Relaxed structures: Pm-3m KMgF3(100) on I4/mmm SrO2(001)

4 cells of KMgF3(100) on 5 of SrO2(001), with [001] along [120]; the film is strained by +0.0% and +0.0% in the plane and +0.2% along its normal. The learned potential PET-MAD placed the film on the substrate, for up to three pairs of terminations. DFT then relaxed up to 6 Å on each side of the interface, with the rest of the substrate held and the rest of the film rigid, and the same atoms of each slab alone.

The interface (60 F, 20 K, 20 Mg, 60 O and 30 Sr atoms), relaxed in r2SCAN+rVV10:
190
Lattice="3.5317 7.0633 0 -7.0633 3.5317 0 0 0 51.2" pbc="T T F"
O -3.536 3.525 6.517
O -0.004 3.525 6.517
O -3.536 7.056 6.517
O -0.004 7.056 6.517
O 3.528 7.056 6.517
Sr -1.77 1.759 7.316
Sr -5.301 5.291 7.316
Sr -1.77 5.291 7.316
Sr 1.762 5.291 7.316
Sr -1.77 8.822 7.316
O -3.535 3.525 8.025
O -0.003 3.525 8.025
O -3.535 7.057 8.025
O -0.003 7.057 8.025
O 3.528 7.057 8.025
O -1.775 1.771 9.869
O -5.307 5.303 9.869
O -1.775 5.303 9.869
O 1.756 5.303 9.869
O -1.775 8.835 9.869
Sr -3.536 3.532 10.62
Sr -0.005 3.532 10.62
Sr -3.536 7.064 10.62
Sr -0.005 7.064 10.62
Sr 3.527 7.064 10.62
O -1.766 1.766 11.36
O -5.298 5.298 11.36
O -1.766 5.298 11.36
O 1.766 5.298 11.36
O -1.766 8.829 11.36
O 0 0 13.183
O -3.532 3.532 13.183
O 0 3.532 13.183
O -3.532 7.063 13.183
O 0 7.063 13.183
Sr -1.766 1.766 13.932
Sr -5.298 5.298 13.932
Sr -1.766 5.298 13.932
Sr 1.766 5.298 13.932
Sr -1.766 8.829 13.932
O 0 0 14.681
O -3.532 3.532 14.681
O 0 3.532 14.681
O -3.532 7.063 14.681
O 0 7.063 14.681
O -1.766 1.766 16.503
O -5.298 5.298 16.503
O -1.766 5.298 16.503
O 1.766 5.298 16.503
O -1.766 8.829 16.503
Sr 0 0 17.252
Sr -3.532 3.532 17.252
Sr 0 3.532 17.252
Sr -3.532 7.063 17.252
Sr 0 7.063 17.252
O -1.766 1.766 18.001
O -5.298 5.298 18.001
O -1.766 5.298 18.001
O 1.766 5.298 18.001
O -1.766 8.829 18.001
O 0 0 19.823
O -3.532 3.532 19.823
O 0 3.532 19.823
O -3.532 7.063 19.823
O 0 7.063 19.823
Sr -1.754 1.77 20.564
Sr -5.291 5.286 20.565
Sr -1.764 5.297 20.568
Sr 1.762 5.307 20.564
Sr -1.775 8.823 20.565
O -7.06 3.53 21.312
O -3.55 3.486 21.311
O 0.046 3.508 21.311
O -3.573 7.085 21.311
O 0.026 7.105 21.311
O -1.765 5.302 23.002
O -1.637 1.892 23.189
O -5.173 5.174 23.187
O 1.643 5.426 23.19
O -1.889 8.708 23.189
Sr 0.001 0.001 23.874
Sr -3.442 3.483 23.872
Sr 0.051 3.622 23.876
Sr -3.579 6.975 23.875
Sr -0.088 7.114 23.878
O -1.764 5.296 24.491
O -1.702 1.73 24.679
O -5.33 5.236 24.678
O 1.805 5.36 24.68
O -1.826 8.866 24.68
F -2.788 3.562 26.574
F -0.031 4.267 26.57
F -3.496 6.318 26.573
F -0.738 7.026 26.57
Mg -1.047 2.551 26.831
Mg -4.505 4.575 26.834
Mg 0.979 6.01 26.832
Mg -2.481 8.035 26.835
F 0.768 1.78 27.003
F -5.275 2.76 27.007
F 1.748 7.825 27.004
F -4.296 8.804 27.007
K -1.763 5.291 28.713
F -1.013 2.743 28.793
F -4.312 4.544 28.794
F 0.785 6.041 28.793
K -5.296 7.058 28.793
F -2.511 7.84 28.794
K 0.003 8.824 28.794
K -3.529 10.591 28.823
F 0.873 1.764 30.753
Mg -0.901 2.649 30.781
F -5.291 2.656 30.753
F -2.661 3.527 30.814
Mg -4.406 4.43 30.781
F 0.002 4.394 30.815
F -3.528 6.19 30.816
Mg 0.88 6.154 30.781
F -0.865 7.056 30.816
Mg -2.625 7.934 30.781
F 1.765 7.928 30.753
F -4.399 8.82 30.752
F -0.88 2.643 32.767
F -4.412 4.409 32.767
K -1.763 5.292 32.767
F 0.886 6.175 32.767
K -5.295 7.058 32.767
F -2.646 7.94 32.767
K 0.003 8.823 32.767
K -3.529 10.589 32.767
Mg -0.88 2.643 34.747
F -2.646 3.526 34.747
Mg -4.412 4.409 34.747
F 0.003 4.409 34.747
F -6.178 5.292 34.747
F -3.529 6.175 34.747
Mg 0.886 6.175 34.747
F -0.88 7.058 34.747
Mg -2.646 7.94 34.747
F 1.769 7.94 34.747
F -4.412 8.823 34.747
F -1.763 9.706 34.747
F -0.88 2.643 36.726
F -4.412 4.409 36.726
K -1.763 5.292 36.726
F 0.886 6.175 36.726
K -5.295 7.058 36.726
F -2.646 7.94 36.726
K 0.003 8.823 36.726
K -3.529 10.589 36.726
Mg -0.88 2.643 38.706
F -2.646 3.526 38.706
Mg -4.412 4.409 38.706
F 0.003 4.409 38.706
F -6.178 5.292 38.706
F -3.529 6.175 38.706
Mg 0.886 6.175 38.706
F -0.88 7.058 38.706
Mg -2.646 7.94 38.706
F 1.769 7.94 38.706
F -4.412 8.823 38.706
F -1.763 9.706 38.706
F -0.882 2.644 40.692
F -4.414 4.41 40.692
K -1.767 5.29 40.681
F 0.884 6.176 40.692
K -5.298 7.056 40.681
F -2.648 7.942 40.692
K -0.001 8.822 40.681
K -3.532 10.587 40.681
Mg -0.883 2.644 42.685
F -2.648 3.528 42.67
Mg -4.415 4.41 42.685
F 0.001 4.41 42.668
F -6.179 5.294 42.67
F -3.53 6.176 42.668
Mg 0.883 6.176 42.685
F -0.882 7.06 42.67
Mg -2.649 7.942 42.685
F 1.767 7.942 42.668
F -4.414 8.825 42.67
F -1.764 9.707 42.668
K -1.765 5.294 44.59
K -5.297 7.06 44.59
K 0.001 8.826 44.59
K -3.531 10.592 44.59
F -0.884 2.646 44.665
F -4.416 4.412 44.665
F 0.882 6.178 44.665
F -2.65 7.944 44.665

The strained slab of Pm-3m KMgF3(100) alone (60 F, 20 K and 20 Mg atoms), relaxed in r2SCAN+rVV10:
100
Lattice="3.5317 7.0633 0 -7.0633 3.5317 0 0 0 32" pbc="T T F"
F -2.646 3.529 7.045
F 0.002 4.41 7.044
F -6.179 5.293 7.044
F -3.532 6.178 7.047
F -0.881 7.06 7.044
F 1.766 7.944 7.045
F -4.412 8.826 7.044
F -1.764 9.709 7.046
Mg -0.881 2.646 7.158
Mg -4.412 4.411 7.159
Mg 0.885 6.177 7.157
Mg -2.646 7.943 7.158
K -1.762 5.296 9.041
K -5.295 7.058 9.033
K 0.004 8.825 9.037
K -3.528 10.591 9.038
F -0.88 2.644 9.097
F -4.412 4.41 9.098
F 0.884 6.176 9.096
F -2.646 7.941 9.097
Mg -0.877 2.642 11.079
F -2.645 3.523 11.07
Mg -4.41 4.407 11.08
F 0.003 4.409 11.071
F -6.176 5.291 11.071
F -3.528 6.173 11.072
Mg 0.888 6.174 11.079
F -0.879 7.056 11.07
Mg -2.645 7.94 11.079
F 1.77 7.94 11.071
F -4.411 8.821 11.07
F -1.762 9.705 11.072
F -0.879 2.641 13.059
F -4.41 4.407 13.059
K -1.762 5.29 13.059
F 0.887 6.173 13.059
K -5.293 7.056 13.059
F -2.645 7.939 13.059
K 0.004 8.822 13.059
K -3.528 10.587 13.059
Mg -0.879 2.641 15.039
F -2.645 3.524 15.039
Mg -4.41 4.407 15.039
F 0.004 4.407 15.039
F -6.176 5.29 15.039
F -3.528 6.173 15.039
Mg 0.887 6.173 15.039
F -0.879 7.056 15.039
Mg -2.645 7.939 15.039
F 1.77 7.939 15.039
F -4.411 8.822 15.039
F -1.762 9.704 15.039
F -0.879 2.641 17.018
F -4.41 4.407 17.018
K -1.762 5.29 17.018
F 0.887 6.173 17.018
K -5.293 7.056 17.018
F -2.645 7.939 17.018
K 0.004 8.822 17.018
K -3.528 10.587 17.018
Mg -0.879 2.641 18.997
F -2.645 3.524 18.997
Mg -4.41 4.407 18.997
F 0.004 4.407 18.997
F -6.176 5.29 18.997
F -3.528 6.173 18.997
Mg 0.887 6.173 18.997
F -0.879 7.056 18.997
Mg -2.645 7.939 18.997
F 1.77 7.939 18.997
F -4.411 8.822 18.997
F -1.762 9.704 18.997
F -0.881 2.643 20.983
F -4.413 4.409 20.983
K -1.765 5.288 20.972
F 0.885 6.174 20.983
K -5.297 7.054 20.972
F -2.647 7.94 20.983
K 0 8.82 20.972
K -3.531 10.586 20.972
Mg -0.882 2.643 22.977
F -2.646 3.526 22.962
Mg -4.413 4.409 22.977
F 0.003 4.408 22.959
F -6.178 5.292 22.962
F -3.529 6.174 22.959
Mg 0.884 6.175 22.977
F -0.881 7.058 22.962
Mg -2.648 7.94 22.977
F 1.768 7.94 22.959
F -4.412 8.824 22.962
F -1.763 9.706 22.959
K -1.764 5.293 24.882
K -5.296 7.059 24.882
K 0.002 8.824 24.882
K -3.53 10.59 24.882
F -0.883 2.644 24.956
F -4.415 4.41 24.956
F 0.883 6.176 24.956
F -2.649 7.942 24.956

The interface (60 F, 20 K, 20 Mg, 60 O and 30 Sr atoms), relaxed in r2SCAN+rVV10:
190
Lattice="3.5317 7.0633 0 -7.0633 3.5317 0 0 0 51.84" pbc="T T F"
O -3.536 3.525 6.644
O -0.004 3.525 6.644
O -3.536 7.056 6.644
O -0.004 7.056 6.644
O 3.528 7.056 6.644
Sr -1.77 1.759 7.442
Sr -5.301 5.291 7.442
Sr -1.77 5.291 7.442
Sr 1.762 5.291 7.442
Sr -1.77 8.822 7.442
O -3.535 3.525 8.152
O -0.003 3.525 8.152
O -3.535 7.057 8.152
O -0.003 7.057 8.152
O 3.528 7.057 8.152
O -1.775 1.771 9.995
O -5.307 5.303 9.995
O -1.775 5.303 9.995
O 1.756 5.303 9.995
O -1.775 8.835 9.995
Sr -3.536 3.532 10.746
Sr -0.005 3.532 10.746
Sr -3.536 7.064 10.746
Sr -0.005 7.064 10.746
Sr 3.527 7.064 10.746
O -1.766 1.766 11.487
O -5.298 5.298 11.487
O -1.766 5.298 11.487
O 1.766 5.298 11.487
O -1.766 8.829 11.487
O 0 0 13.309
O -3.532 3.532 13.309
O 0 3.532 13.309
O -3.532 7.063 13.309
O 0 7.063 13.309
Sr -1.766 1.766 14.058
Sr -5.298 5.298 14.058
Sr -1.766 5.298 14.058
Sr 1.766 5.298 14.058
Sr -1.766 8.829 14.058
O 0 0 14.807
O -3.532 3.532 14.807
O 0 3.532 14.807
O -3.532 7.063 14.807
O 0 7.063 14.807
O -1.766 1.766 16.629
O -5.298 5.298 16.629
O -1.766 5.298 16.629
O 1.766 5.298 16.629
O -1.766 8.829 16.629
Sr 0 0 17.378
Sr -3.532 3.532 17.378
Sr 0 3.532 17.378
Sr -3.532 7.063 17.378
Sr 0 7.063 17.378
O -1.766 1.766 18.127
O -5.298 5.298 18.127
O -1.766 5.298 18.127
O 1.766 5.298 18.127
O -1.766 8.829 18.127
O 0 0 19.949
O -3.532 3.532 19.949
O 0 3.532 19.949
O -3.532 7.063 19.949
O 0 7.063 19.949
Sr -1.767 1.767 20.677
Sr -5.282 5.317 20.702
Sr -1.784 5.31 20.702
Sr 1.786 5.285 20.702
Sr -1.775 8.811 20.703
O -7.036 3.543 21.432
O -3.553 3.523 21.434
O -0.01 3.554 21.433
O 0.011 7.038 21.434
O -3.528 7.065 21.444
O -1.774 1.761 23.206
O -1.815 5.317 23.317
O 1.83 5.279 23.312
O -5.275 5.361 23.311
O -1.778 8.781 23.318
Sr -3.553 3.524 23.931
Sr -7.04 3.554 23.899
Sr -0.013 3.551 23.91
Sr 0.02 7.039 23.921
Sr -3.52 7.077 24.369
O -1.763 1.765 24.71
O -1.761 5.239 24.813
O -5.353 5.306 24.808
O 1.768 5.357 24.81
O -1.703 8.841 24.815
F -3.443 7.148 27.11
F -1.641 1.884 27.348
F -5.158 3.634 27.287
F 0.106 5.428 27.288
K 2.699 6.303 27.344
K -0.752 8.118 27.348
K 0.984 2.694 27.354
K -2.472 4.508 27.36
Mg -5.179 3.638 29.244
F 1.887 4.518 29.232
F -4.293 5.413 29.246
Mg 0.114 5.412 29.244
F -1.661 6.303 29.24
Mg -3.421 7.171 29.197
F -2.546 8.928 29.226
F 0.121 0.986 29.3
Mg -1.646 1.876 29.286
F -3.417 2.759 29.311
F -0.761 3.647 29.307
F 0.998 7.172 29.305
F -5.184 3.637 31.244
F 0.117 5.41 31.244
F -3.417 7.176 31.227
F -1.645 1.875 31.262
K 1.007 2.761 31.251
K -2.535 4.532 31.252
K 2.768 6.283 31.25
K -0.774 8.054 31.251
F 0.116 0.993 33.231
Mg -1.65 1.876 33.231
F -3.415 2.759 33.231
Mg -5.181 3.642 33.231
F -0.767 3.642 33.231
F 1.882 4.525 33.231
F -4.298 5.408 33.231
Mg 0.116 5.408 33.231
F -1.65 6.29 33.231
Mg -3.415 7.173 33.231
F 0.999 7.173 33.231
F -2.533 8.939 33.231
F -1.65 1.876 35.21
K 0.999 2.759 35.21
F -5.181 3.642 35.21
K -2.533 4.525 35.21
F 0.116 5.408 35.21
K 2.765 6.29 35.21
F -3.415 7.173 35.21
K -0.767 8.056 35.21
F 0.116 0.993 37.189
Mg -1.65 1.876 37.189
F -3.415 2.759 37.189
Mg -5.181 3.642 37.189
F -0.767 3.642 37.189
F 1.882 4.525 37.189
F -4.298 5.408 37.189
Mg 0.116 5.408 37.189
F -1.65 6.29 37.189
Mg -3.415 7.173 37.189
F 0.999 7.173 37.189
F -2.533 8.939 37.189
F -1.65 1.876 39.169
K 0.999 2.759 39.169
F -5.181 3.642 39.169
K -2.533 4.525 39.169
F 0.116 5.408 39.169
K 2.765 6.29 39.169
F -3.415 7.173 39.169
K -0.767 8.056 39.169
Mg -1.649 1.878 41.149
Mg -5.18 3.644 41.149
Mg 0.117 5.409 41.149
Mg -3.414 7.175 41.149
F 0.115 0.992 41.158
F -3.417 2.758 41.158
F -0.769 3.643 41.156
F 1.881 4.524 41.158
F -4.301 5.409 41.156
F -1.651 6.29 41.158
F 0.997 7.175 41.156
F -2.535 8.941 41.156
F -1.651 1.877 43.131
F -5.183 3.643 43.131
F 0.114 5.409 43.131
F -3.417 7.175 43.131
K 0.996 2.76 43.185
K -2.536 4.526 43.185
K 2.762 6.292 43.185
K -0.77 8.058 43.185
Mg -1.652 1.879 45.069
Mg -5.184 3.645 45.069
Mg 0.114 5.41 45.069
Mg -3.418 7.176 45.069
F 0.114 0.995 45.181
F -3.418 2.76 45.181
F -0.774 3.645 45.176
F 1.879 4.526 45.181
F -4.305 5.41 45.176
F -1.652 6.292 45.181
F 0.992 7.176 45.176
F -2.54 8.942 45.176

The strained slab of Pm-3m KMgF3(100) alone (60 F, 20 K and 20 Mg atoms), relaxed in r2SCAN+rVV10:
100
Lattice="3.5317 7.0633 0 -7.0633 3.5317 0 0 0 32" pbc="T T F"
F -1.645 1.88 7.047
F -5.177 3.642 7.047
F 0.12 5.409 7.047
F -3.41 7.178 7.047
K 1.004 2.763 7.122
K -2.527 4.526 7.122
K 2.769 6.293 7.12
K -0.767 8.06 7.123
F 0.122 0.996 9.043
Mg -1.645 1.878 9.02
F -3.411 2.76 9.043
Mg -5.176 3.644 9.02
F -0.763 3.645 9.044
F 1.887 4.526 9.043
F -4.293 5.41 9.041
Mg 0.121 5.41 9.02
F -1.644 6.293 9.043
Mg -3.411 7.176 9.02
F 1.005 7.175 9.042
F -2.529 8.942 9.045
F -1.645 1.877 11.018
K 1.005 2.761 11.029
F -5.176 3.645 11.018
K -2.527 4.526 11.027
F 0.122 5.41 11.018
K 2.769 6.292 11.028
F -3.411 7.175 11.018
K -0.76 8.057 11.03
F 0.122 0.995 13.005
Mg -1.644 1.877 13.005
F -3.41 2.76 13.005
Mg -5.175 3.643 13.005
F -0.761 3.643 13.005
F 1.888 4.526 13.005
F -4.292 5.409 13.005
Mg 0.122 5.409 13.005
F -1.644 6.292 13.005
Mg -3.41 7.175 13.005
F 1.005 7.175 13.005
F -2.527 8.941 13.005
F -1.644 1.877 14.984
K 1.005 2.76 14.984
F -5.175 3.643 14.984
K -2.527 4.526 14.984
F 0.122 5.409 14.984
K 2.771 6.292 14.984
F -3.41 7.175 14.984
K -0.761 8.058 14.984
F 0.122 0.995 16.964
Mg -1.644 1.877 16.964
F -3.41 2.76 16.964
Mg -5.175 3.643 16.964
F -0.761 3.643 16.964
F 1.888 4.526 16.964
F -4.292 5.409 16.964
Mg 0.122 5.409 16.964
F -1.644 6.292 16.964
Mg -3.41 7.175 16.964
F 1.005 7.175 16.964
F -2.527 8.941 16.964
F -1.644 1.877 18.943
K 1.005 2.76 18.943
F -5.175 3.643 18.943
K -2.527 4.526 18.943
F 0.122 5.409 18.943
K 2.771 6.292 18.943
F -3.41 7.175 18.943
K -0.761 8.058 18.943
F 0.121 0.994 20.932
Mg -1.643 1.879 20.924
F -3.411 2.76 20.932
Mg -5.174 3.645 20.924
F -0.763 3.644 20.93
F 1.887 4.526 20.932
F -4.295 5.41 20.93
Mg 0.123 5.411 20.924
F -1.645 6.291 20.932
Mg -3.409 7.177 20.924
F 1.002 7.176 20.93
F -2.529 8.942 20.93
F -1.646 1.879 22.905
F -5.177 3.645 22.905
F 0.12 5.41 22.905
F -3.411 7.176 22.905
K 1.002 2.762 22.959
K -2.53 4.528 22.959
K 2.767 6.294 22.959
K -0.764 8.059 22.959
Mg -1.646 1.88 24.843
Mg -5.178 3.646 24.843
Mg 0.119 5.412 24.843
Mg -3.412 7.178 24.843
F 0.119 0.996 24.955
F -3.412 2.762 24.955
F -0.768 3.646 24.951
F 1.885 4.528 24.955
F -4.3 5.412 24.951
F -1.646 6.293 24.955
F 0.998 7.178 24.951
F -2.534 8.944 24.951
